Relaxed structures: amorphous Si67La19Al14 oxynitride with 60% N

A learned potential made each cell by melting and quenching, and DFT then relaxed it at 0 K.

A cell of the glass, with its volume free (Al6La8N36O23Si28), relaxed in r2SCAN+rVV10:
101
Lattice="10.735 0 0 0 10.735 0 0 0 10.735" pbc="T T T"
Al 9.527 2.578 0.087
N 7.162 0.367 0.448
N 2.984 4.442 0.369
O 7.971 3.363 0.642
N 2.962 1.713 0.746
N 0.58 3.267 0.739
N 2.414 9.39 0.695
Si 3.41 0.06 0.814
Si 4.503 4.663 0.94
O 6.089 7.47 0.895
N 9.022 7.929 1.167
Al 5.896 10.106 1.343
N 5.353 3.169 1.366
N 9.709 1.116 1.488
O 10.159 5.441 1.658
Si 8.091 0.617 1.853
Si 7.024 3.292 1.981
Si 4.07 2.188 2.107
Si 0.231 4.103 2.156
Si 10.172 7.075 2.155
N 1.094 7.318 2.167
Si 1.702 8.866 2.231
N 4.407 0.424 2.285
N 4.554 5.702 2.336
O 0.452 9.949 2.278
Si 5.452 7.151 2.372
O 4.901 8.744 2.394
O 7.384 1.846 2.707
Al 8.038 8.245 2.741
Si 0.048 0.702 2.845
N 7.363 10.015 2.792
N 7.434 4.285 3.244
O 1.412 1.406 3.374
N 6.729 7.081 3.407
N 3.651 3.093 3.523
Si 4.275 9.867 3.479
N 2.728 9.224 3.646
N 9.439 7.416 3.693
N 0.367 3.892 3.781
Si 4.085 4.807 3.82
O 9.787 0.677 4.143
Si 6.913 5.559 4.179
Al 1.888 2.845 4.361
O 2.723 5.38 4.416
Si 6.897 10.235 4.546
La 8.718 2.769 4.813
N 5.202 10.158 4.808
La 0.781 6.255 4.865
N 5.376 5.171 4.95
O 0.593 8.865 5.087
Si 8.666 7.519 5.241
Si 2.146 9.14 5.241
O 7.298 0.901 5.326
N 7.722 8.973 5.325
N 8.103 5.821 5.446
O 2.375 10.562 6.072
La 4.718 1.469 6.188
O 2.774 7.972 6.227
La 9.877 10.272 6.241
N 2.305 2.776 6.269
Si 5.111 5.11 6.671
N 9.403 7.921 6.721
N 10.386 2.175 7.007
Si 7.968 5.134 7.044
N 4.993 3.518 7.261
N 7.962 3.452 7.279
N 3.641 5.679 7.292
N 0.945 6.265 7.372
O 6.456 5.789 7.452
Si 2.513 6.902 7.516
Si 1.245 2.345 7.572
Al 3.167 3.899 7.582
La 6.827 8.509 7.592
Si 2.197 10.294 7.713
O 9.165 5.7 7.931
Si 10.214 6.985 7.85
O 0.872 9.401 7.973
Si 9.276 2.717 8.164
N 3.692 9.86 8.305
N 6.433 0.055 8.422
O 1.641 0.93 8.393
N 1.907 3.354 8.905
O 4.457 1.669 8.974
Si 4.862 0.117 9.078
O 2.551 7.42 9.101
N 8.795 1.455 9.307
La 6.31 3.01 9.268
O 5.133 7.685 9.284
O 9.857 3.668 9.381
N 8.502 9.363 9.431
N 10.284 7.463 9.513
Si 7.724 0.131 9.583
O 7.573 6.864 9.666
Al 3.635 8.647 9.783
La 0.909 5.533 10.024
Si 6.056 6.754 10.195
Si 8.801 7.857 10.212
La 0.118 9.94 10.206
O 5.55 5.232 10.459
N 4.702 10.104 10.62
Si 2.17 3.029 10.654

A cell of the glass, with its volume free (Al6La8N36O25Si29), relaxed in r2SCAN+rVV10:
104
Lattice="10.9035 0 0 0 10.9035 0 0 0 10.9035" pbc="T T T"
Si 5.909 7.616 0.129
O 7.152 2.89 0.391
Si 7.627 9.95 0.422
N 6.198 10.858 0.507
O 3.07 0.718 0.635
N 10.301 7.793 0.612
O 8.889 5.365 0.715
O 3.664 5.54 0.765
O 7.248 8.286 0.779
Si 0.82 3.888 1.221
La 5.128 1.888 1.284
N 4.678 7.917 1.263
N 0.693 10.507 1.306
N 0.044 2.302 1.444
Si 9.793 6.405 1.6
Si 10.414 9.223 1.622
N 8.794 9.978 1.808
N 0.181 5.334 2.028
Si 4.002 6.536 2.024
La 3.155 9.604 2.026
N 2.279 3.963 2.212
La 8.629 3.248 2.262
Si 0.425 0.963 2.502
O 8.796 6.833 2.782
O 5.352 6.119 2.887
O 10.83 8.584 3.04
O 6.552 3.806 3.102
Si 1.548 5.372 3.066
N 2.634 6.71 3.11
La 6.922 8.109 3.135
N 4.668 0.539 3.333
N 9.964 0.901 3.531
Si 8.776 10.649 3.45
O 7.359 0.622 3.632
N 1.584 1.66 3.557
Si 2.222 3.169 3.727
Si 6.08 5.097 3.94
N 2.028 10.133 3.87
Al 3.075 0.718 4.226
Si 5.925 0.517 4.424
O 9.16 4.08 4.358
N 1.374 4.395 4.54
N 7.227 6.212 4.734
Al 10.42 8.181 4.693
N 8.713 9.316 4.657
O 3.454 2.504 4.755
O 4.144 8.278 4.816
Al 2.597 7.432 4.917
N 4.915 4.632 5.035
Si 8.932 5.542 5.055
N 10.381 6.424 5.147
N 6.025 9.967 5.395
La 10.641 2.305 5.46
Si 1.584 10.063 5.47
O 5.848 1.827 5.566
Si 4.734 3.062 5.665
N 1.19 8.456 5.797
O 3.33 10.66 5.921
Al 0.82 5.396 6.029
Si 4.47 9.395 5.955
Si 7.648 9.595 6.033
O 0.673 0.214 6.323
N 2.658 6.155 6.341
Si 4.182 5.331 6.472
Si 7.101 6.51 6.5
N 8.337 5.393 6.718
N 8.08 0.053 6.858
N 8.825 2.603 6.962
N 4.261 3.695 7.148
N 5.506 6.332 7.112
N 7.584 8.179 7.091
Si 7.585 1.561 7.293
N 10.817 4.368 7.353
N 4.251 8.842 7.543
Si 9.078 4.173 7.624
Si 5.001 7.503 8.247
La 1.953 8.023 8.245
La 10.039 0.006 8.415
N 6.788 1.726 8.745
Si 3.658 3.245 8.674
O 2.406 4.231 8.805
O 3.67 1.666 8.874
Si 7.69 8.44 8.858
O 10.68 8.721 8.862
Al 0.757 4.655 8.967
N 8.3 4.148 9.151
O 3.973 6.583 9.24
La 5.056 10.838 9.236
O 0.43 6.378 9.381
O 8.632 7.062 9.414
N 6.056 8.215 9.39
N 8.275 9.76 9.725
N 0.777 1.048 9.799
Si 7.767 2.651 9.794
Si 10.243 7.508 9.837
O 4.647 3.869 9.878
O 9.226 1.826 10.12
O 2.359 9.642 10.057
Al 7.858 5.508 10.23
Si 4.599 5.416 10.338
N 0.353 3.825 10.501
Si 10.783 2.199 10.602
N 6.153 5.948 10.725
Si 1.736 0.085 10.757

A cell of the glass, with its volume free (Al6La8N36O23Si28), relaxed in r2SCAN+rVV10:
101
Lattice="10.823 0 0 0 10.823 0 0 0 10.823" pbc="T T T"
La 10.617 5.574 0.141
Si 2.6 8.257 0.195
O 1.746 9.645 0.247
O 10.533 7.782 0.403
N 4.309 5.176 0.52
N 7.416 1.36 0.711
O 1.897 3.808 0.79
Si 8.943 0.681 0.888
N 3.98 2.217 1.058
N 8.955 9.767 1.186
Si 3.493 3.773 1.331
N 6.13 9.374 1.439
O 6.757 5.38 1.814
O 2.654 7.788 1.762
Si 9.922 8.434 1.753
Si 5.099 5.591 1.958
Si 7.609 9.151 2.145
La 5.617 0.88 2.223
La 1.124 0.333 2.312
O 9.58 1.025 2.438
N 8.458 7.586 2.372
O 0.891 6.057 2.507
N 4.158 4.409 2.76
O 5.121 6.932 2.83
Si 7.922 6.038 2.92
Si 1.535 7.538 2.93
N 0.316 8.755 2.93
N 9.104 4.822 3.008
Al 0.026 5.08 3.678
N 7.649 10.065 3.703
Si 8.736 0.685 3.87
N 2.404 1.422 3.961
N 7.845 2.162 4.037
Si 9.025 3.446 4.122
N 10.778 3.266 4.223
Si 4.001 4.261 4.397
Si 5.542 6.839 4.407
N 2.488 7.411 4.387
N 7.141 6.227 4.518
N 5.43 0.451 4.766
Si 1.502 2.618 4.827
N 5.227 8.469 4.841
O 5.107 3.223 4.92
Si 3.541 8.579 4.922
N 9.876 0.439 5.048
N 2.425 4.124 4.952
O 4.526 5.72 5.1
Si 6.385 9.874 5.072
Al 6.362 2.03 5.203
O 0.251 5.993 5.156
Al 3.637 0.758 5.252
Al 2.023 5.94 5.498
O 8.63 4.222 5.575
N 2.9 9.876 5.711
La 9.617 8.889 5.777
Si 7.665 5.484 6.029
N 1.157 1.981 6.444
Si 10.557 0.981 6.509
N 7.293 9.597 6.45
O 3.79 1.679 6.761
O 6.717 2.387 6.822
O 8.722 6.433 6.874
La 10.733 4.369 7.062
O 6.552 5.08 7.074
O 10.811 10.333 7.168
N 2.14 5.682 7.266
Si 2.682 9.309 7.322
La 4.594 3.879 7.385
O 4.01 8.402 7.608
N 9.701 1.888 7.687
O 1.432 8.288 7.663
Al 2.4 1.353 7.751
Al 7.889 1.881 7.926
Si 7.419 9.572 8.179
Si 1.457 6.764 8.327
N 8.898 8.647 8.346
O 2.385 10.518 8.295
Si 9.085 6.986 8.457
N 10.665 6.408 8.637
N 7.474 0.352 8.846
N 4.886 6.146 8.914
Si 4.879 7.835 8.896
N 6.252 8.796 9.203
Si 9.917 2.326 9.391
O 8.391 3.054 9.362
O 2.955 4.365 9.368
N 2.64 1.887 9.507
N 5.563 2.534 9.527
N 0.29 3.545 9.479
La 10.757 9.782 9.466
O 8.372 6.141 9.665
Si 3.582 5.783 9.91
Si 6.556 1.143 10.05
Si 1.863 3.291 9.982
N 2.165 6.828 9.992
La 6.714 4.679 10.056
Si 4.183 1.706 10.261
N 4.162 8.39 10.413
N 5.09 0.247 10.492
N 10.146 1.116 10.587
Si 5.493 9.414 10.697

A cell of the glass, with its volume free (Al6La8N36O25Si29), relaxed in r2SCAN+rVV10:
104
Lattice="10.9969 0 0 0 10.9969 0 0 0 10.9969" pbc="T T T"
N 7.322 6.683 0.131
N 0.481 4.112 0.221
N 4.194 6.274 0.2
Si 10.89 0.958 0.364
O 0.755 8.449 0.38
N 1.461 1.549 0.528
Si 3.968 4.633 0.466
Si 9.847 4.637 0.459
N 10.1 6.323 0.625
Si 0.804 6.822 0.649
N 9.09 8.912 0.789
N 4.62 1.022 0.905
Al 7.281 3.625 0.852
N 5.43 3.829 0.923
Si 8.675 7.267 0.967
La 7.943 0.103 1.088
Si 1.4 3.058 1.236
N 2.91 3.778 1.594
N 8.992 3.799 1.734
N 3.419 9.391 1.85
Al 4.359 2.583 1.922
La 5.473 7.162 1.886
N 10.399 0.553 2.011
Al 4.783 10.558 1.954
N 1.343 6.601 2.254
N 6.339 9.648 2.44
O 8.172 6.842 2.582
N 0.55 2.949 2.866
Si 9.934 3.61 3.116
Si 0.572 1.176 3.191
O 0.948 9.241 3.207
Si 2.514 9.829 3.175
N 2.277 0.575 3.39
N 7.524 0.83 3.438
Si 0.761 7.611 3.414
O 4.743 5.344 3.514
La 2.233 4.85 3.775
O 10.086 5.098 3.82
Si 6.403 10.606 3.84
O 4.831 0.195 3.876
N 4.138 2.753 3.883
Si 8.967 6.347 3.931
O 6.675 3.517 3.986
La 9.523 10.04 4.095
N 10.139 7.587 4.181
Si 7.62 2.231 4.333
O 9.129 2.862 4.33
Si 3.575 1.228 4.358
Si 5.177 4.059 4.424
O 3.268 9.124 4.47
N 10.923 0.708 4.704
N 1.481 7.248 4.99
O 8.012 6.019 5.192
O 6.903 9.963 5.269
Si 2.903 8.034 5.605
Si 10.956 7.495 5.731
O 3.995 6.877 5.817
O 3.313 0.971 5.932
O 7.362 1.9 5.887
O 5.098 4.51 6.025
N 2.201 4.532 6.104
Si 10.83 1.228 6.283
N 10.711 9.018 6.418
N 0.048 2.849 6.594
Al 3.603 5.372 6.748
La 9.186 4.338 6.755
O 10.291 6.524 6.83
Si 6.731 9.675 6.927
N 2.546 8.948 7.035
Si 1.066 9.69 7.021
La 6.212 6.617 7.118
O 7.932 8.576 7.145
N 9.5 0.59 7.184
Si 1.451 3.563 7.197
Si 7.96 1.306 7.288
N 5.329 8.913 7.348
N 1.052 0.344 7.431
Si 2.76 0.946 7.472
O 6.93 0.1 7.736
O 2.545 2.488 7.901
Al 9.325 7.731 7.868
N 7.961 2.688 8.217
Si 3.931 9.369 8.178
O 3.731 6.109 8.343
O 8.361 6.322 8.438
O 0.881 4.358 8.531
N 3.702 0.076 8.551
Al 10.46 0.589 8.804
O 6.241 5.157 8.988
O 10.112 8.376 9.226
N 3.582 8.537 9.604
La 5.13 2.117 9.791
Si 8.473 2.639 9.808
Si 7.543 5.697 9.77
Si 3.362 6.876 9.803
Si 1.551 4.667 9.961
N 9.897 1.775 10.131
O 3.114 4.011 10.088
N 8.553 4.346 10.307
N 1.718 6.321 10.261
N 10.985 10.579 10.268
Si 10.38 9.048 10.667
La 2.526 10.348 10.846
N 7.26 2.043 10.855

A cell of the glass, with its volume free (Al5La8N35O23Si28), relaxed in r2SCAN+rVV10:
99
Lattice="10.7677 0 0 0 10.7677 0 0 0 10.7677" pbc="T T T"
O 10.699 1.613 0.048
N 2.776 5.841 0.522
Si 2.375 7.507 0.47
N 0.662 7.726 0.487
N 3.984 1.131 0.699
N 7.357 2.398 0.66
Si 8.42 6.589 0.713
Si 8.238 3.845 0.759
N 7.316 5.287 0.895
O 7.622 8.067 0.892
N 6.33 10.497 1.182
Si 10.14 1.876 1.581
N 9.65 3.521 1.646
Si 7.271 1.111 1.741
O 2.843 8.22 1.916
Si 4.898 0.559 1.969
N 9.523 6.353 1.964
Si 10.662 7.662 2.039
Si 6.745 9.042 2.016
O 10.045 9.167 1.993
N 8.892 0.8 2.063
N 5.49 7.982 2.391
O 0.537 1.539 2.662
Al 10.384 4.794 2.714
N 6.038 1.606 2.851
La 2.94 5.539 2.987
Si 4.052 8.588 3.022
Si 9.193 10.139 2.974
N 4.097 10.354 3.212
O 5.205 4.352 3.329
N 7.678 9.473 3.346
La 6.826 6.241 3.359
N 1.219 4.247 3.541
N 0.593 7.224 3.539
Si 6.039 3.009 3.774
O 7.617 3.562 3.892
O 3.519 2.199 4.035
Si 0.359 0.977 4.192
O 1.798 0.222 4.401
O 8.594 7.247 4.449
N 3.593 7.605 4.351
N 10.063 10.453 4.388
Si 3.408 0.632 4.471
Si 10.114 6.729 4.634
N 9.793 4.89 4.666
Si 0.546 4.004 5.065
N 0.101 2.289 5.34
Al 3.95 3.322 5.343
Si 8.352 4.132 5.251
O 5.662 2.788 5.377
La 1.607 8.819 5.482
O 7.353 5.296 5.743
La 8.234 9.224 5.678
N 3.689 5.151 5.784
Si 4.121 6.83 5.773
N 3.715 0.351 6.114
N 10.625 7.337 6.104
N 5.759 7.216 6.222
O 8.496 2.924 6.36
N 1.055 4.812 6.541
Si 9.79 1.949 6.635
O 9.348 0.376 6.861
N 2.969 2.847 6.865
Si 7.05 6.379 6.988
Si 2.666 4.532 7.104
N 3.498 7.889 7.063
Si 2.775 1.154 7.332
La 5.716 1.313 7.309
Si 0.132 6.133 7.254
O 8.021 7.644 7.355
O 6.042 9.715 7.368
Si 5.16 8.315 7.498
O 1.392 0.196 7.621
O 9.581 5.243 7.687
Al 10.481 0.059 8.238
O 10.404 2.056 8.176
N 6.975 5.402 8.355
N 3.035 5.352 8.581
N 0.796 6.978 8.56
Al 2.615 7.25 8.557
N 3.564 1.065 8.851
Si 8.547 5.32 8.931
O 7.621 0.986 8.994
O 5.604 7.763 8.967
N 10.075 9.387 9.248
N 5.66 2.802 9.348
La 7.58 9.204 9.398
Si 7.248 2.376 9.748
Al 10.413 2.974 9.696
N 8.63 3.713 9.748
Si 10.578 7.782 9.698
O 0.857 4.162 9.893
N 9.093 6.713 9.909
N 2.961 8.389 9.939
La 5.292 5.428 9.961
Si 4.223 2.098 10.065
Si 2.351 4.714 10.071
O 3.393 3.489 10.427
La 2.228 10.513 10.445

A cell of the glass, with its volume free (Al6La8N34O24Si27), relaxed in r2SCAN+rVV10:
99
Lattice="10.8891 0 0 0 10.8891 0 0 0 10.8891" pbc="T T T"
Al 8.952 4.202 0.135
N 10.162 0.24 0.272
N 5.397 6.415 0.267
O 1.32 4.708 0.415
O 5.749 1.017 0.467
O 1.979 10.621 0.688
O 6.278 8.989 0.836
O 1.524 2.205 1.006
Si 0.757 0.708 1.121
N 7.671 3.139 1.176
O 5.048 4.206 1.247
Si 3.11 9.549 1.183
Si 6.056 10.534 1.421
N 9.377 5.131 1.67
Al 9.298 0.154 2.042
Al 5.1 5.814 1.993
La 8.642 7.48 2.1
N 4.428 10.455 2.076
N 7.461 0.082 2.236
La 4.079 2.159 2.262
Si 8.037 4.29 2.396
N 0.051 0.995 2.65
La 0.275 3.808 2.607
N 2.526 8.84 2.597
O 9.828 9.478 2.628
N 6.926 5.635 2.749
N 3.701 6.257 3.184
Si 3.46 10.065 3.534
N 2.623 3.566 3.644
N 2.706 0.65 3.843
O 8.643 3.587 3.785
Si 2.832 7.646 3.812
Si 7.162 0.128 3.959
Si 1.03 0.733 4.063
O 6.318 9.58 4.077
N 6.07 1.454 4.235
N 5.276 4.225 4.248
Si 3.632 4.862 4.165
Si 9.834 9.613 4.342
O 10.533 5.359 4.411
Si 6.463 5.534 4.373
N 9.635 7.948 4.582
N 3.874 8.871 4.736
N 8.677 10.869 4.685
O 0.765 2.33 4.797
O 5.787 6.994 4.753
N 1.564 7.333 4.84
Si 10.843 6.875 5.026
Si 5.671 2.757 5.11
Si 5.547 8.619 5.133
N 0.355 10.421 5.071
Al 9.118 4.594 5.202
Si 2.127 3.268 5.291
N 7.542 5.367 5.646
N 3.072 4.729 5.782
La 9.889 1.367 6.356
N 6.272 8.584 6.606
N 5.235 3.019 6.685
O 10.655 6.599 6.673
Al 6.733 6.746 6.672
O 2.09 2.612 6.82
N 9.693 3.939 6.825
La 1.606 8.891 6.778
Si 4.347 4.519 6.943
O 7.809 1.58 7.243
O 5.411 5.674 7.237
Si 10.512 5.22 7.586
La 7.37 3.861 7.905
Si 2.046 3.639 8.196
N 1.13 4.986 8.244
N 7.675 7.175 8.206
Si 6.921 8.724 8.167
O 3.246 10.163 8.227
O 3.608 4.162 8.339
O 2.892 7.625 8.382
O 5.888 0.362 8.527
Si 7.458 0.57 8.497
La 4.108 1.566 8.57
N 8.14 9.894 8.589
O 10.226 0.693 8.673
O 0.277 8.772 8.863
O 9.817 5.778 9.03
Si 3.809 8.848 8.983
N 5.496 8.578 9.154
Al 9.866 9.826 9.313
N 1.955 2.512 9.41
Si 8.447 6.592 9.547
La 1.237 6.758 9.847
N 7.993 1.557 9.851
N 5.815 3.272 9.873
Si 9.696 1.491 10.036
N 7.611 5.183 10.163
N 10.266 3.031 10.461
Si 1.093 3.248 10.606
O 9.012 7.676 10.642
Si 5.953 4.779 10.73
Si 5.318 8.038 10.74
N 3.633 8.64 10.766
Si 6.802 2.262 10.875
